Relaxed crystal structures

CaThN2 (I41/amd), relaxed in r2SCAN:
{"group": "I4_1/amd", "origin": 1, "cell": {"a": 5.021, "c": 10.628}, "sites": [["Th", "4a", 0, 0, 0], ["Ca", "4b", 0, 0, 0.5], ["N", "8e", 0, 0, 0.2306]]}

YbSiN2 (I-42d), relaxed in r2SCAN:
{"group": "I-42d", "cell": {"a": 5.233, "c": 7.022}, "sites": [["Si", "4a", 0, 0, 0], ["Yb", "4b", 0, 0, 0.5], ["N", "8d", 0.1467, 0.25, 0.125]]}

PuBN2 (R-3c), relaxed in r2SCAN:
{"group": "R-3c", "cell": {"a": 12.001, "c": 6.88}, "sites": [["Pu", "18e", 0.4496, 0, 0.25], ["B", "18e", 0.1207, 0, 0.25], ["N", "18e", 0.2434, 0, 0.25], ["N", "18e", 0.8769, 0, 0.25]]}

CeBN2 (P-1), relaxed in r2SCAN:
{"group": "P-1", "cell": {"a": 6.519, "b": 6.805, "c": 7.761, "alpha": 106.51, "beta": 90.4, "gamma": 115.57}, "sites": [["Ce", "2i", 0.034, 0.2829, 0.0774], ["Ce", "2i", 0.0371, 0.2845, 0.5664], ["Ce", "2i", 0.4461, 0.1608, 0.7979], ["B", "2i", 0.2299, 0.0803, 0.2736], ["B", "2i", 0.3999, 0.7075, 0.8281], ["B", "2i", 0.4003, 0.7198, 0.5129], ["N", "2i", 0.0192, 0.0156, 0.7519], ["N", "2i", 0.2628, 0.591, 0.3368], ["N", "2i", 0.2656, 0.5529, 0.9237], ["N", "2i", 0.2731, 0.7113, 0.6706], ["N", "2i", 0.3497, 0.1403, 0.4566], ["N", "2i", 0.3522, 0.1325, 0.1198]]}

BeThN2 (P21/c), relaxed in r2SCAN:
{"group": "P2_1/c", "cell": {"a": 5.227, "b": 6.958, "c": 5.779, "beta": 110.3}, "sites": [["Th", "4e", 0.3264, 0.5802, 0.1908], ["Be", "4e", 0.0977, 0.1394, 0.0808], ["N", "4e", 0.2564, 0.5866, 0.565], ["N", "4e", 0.1841, 0.1785, 0.4096]]}

BeThN2 (Cmcm), relaxed in r2SCAN:
{"group": "Cmcm", "cell": {"a": 3.359, "b": 10.611, "c": 5.293}, "sites": [["Be", "4c", 0, 0.0936, 0.25], ["Th", "4c", 0, 0.3675, 0.25], ["N", "4a", 0, 0, 0], ["N", "4c", 0, 0.6984, 0.25]]}

BeThN2 (P21/m), relaxed in SCAN:
{"group": "P2_1/m", "cell": {"a": 3.568, "b": 5.286, "c": 5.416, "beta": 99.71}, "sites": [["Be", "2e", -0.0331, 0.25, 0.1629], ["Th", "2e", 0.336, 0.25, 0.718], ["N", "2a", 0, 0, 0], ["N", "2e", 0.7613, 0.25, 0.4173]]}

BeThN2 (P21), relaxed in r2SCANh:
{"group": "P2_1", "cell": {"a": 3.672, "b": 5.149, "c": 5.499, "beta": 95.9}, "sites": [["Be", "2a", 0.9478, 0.25, 0.1512], ["Th", "2a", 0.308, 0.2426, 0.7037], ["N", "2a", 0.8892, 0.0135, 0.958], ["N", "2a", 0.7691, 0.2403, 0.417]]}

BeThN2 (Pna21), relaxed in r2SCANh:
{"group": "Pna2_1", "cell": {"a": 10.942, "b": 3.685, "c": 5.16}, "sites": [["Be", "4a", 0.0741, 0.914, 0.25], ["Th", "4a", 0.8505, 0.3328, 0.2419], ["N", "4a", 0.9786, 0.8942, 0.012], ["N", "4a", 0.2065, 0.6832, 0.2406]]}

CmBN2 (R-3c), relaxed in r2SCAN:
{"group": "R-3c", "cell": {"a": 12.049, "c": 6.828}, "sites": [["Cm", "18e", 0.4538, 0, 0.25], ["B", "18e", 0.1199, 0, 0.25], ["N", "18e", 0.2419, 0, 0.25], ["N", "18e", 0.8771, 0, 0.25]]}
